Relaxed structures from a DFT study of gaseous NbH3; name: niobium trihydride

They can include metastable forms and fragments. An ion may have rearranged or come apart. Learned potentials proposed many of the starting structures.

The cation of NbH3 (3 H and 1 Nb atoms, charge +1, doublet), relaxed in ωB97X-D3(BJ):
4
pbc="F F F"
Nb -0.378 0.039 0.513
H 0.697 -1.161 -0.026
H -1.513 0.521 -0.689
H 1.194 0.601 0.203

The anion of NbH3 (3 H and 1 Nb atoms, charge -1, quartet), relaxed in ωB97X-D3(BJ):
4
pbc="F F F"
Nb -0.178 -0.233 -0.07
H 0.468 -0.72 1.617
H 1.078 -0.259 -1.458
H -1.368 1.211 -0.089
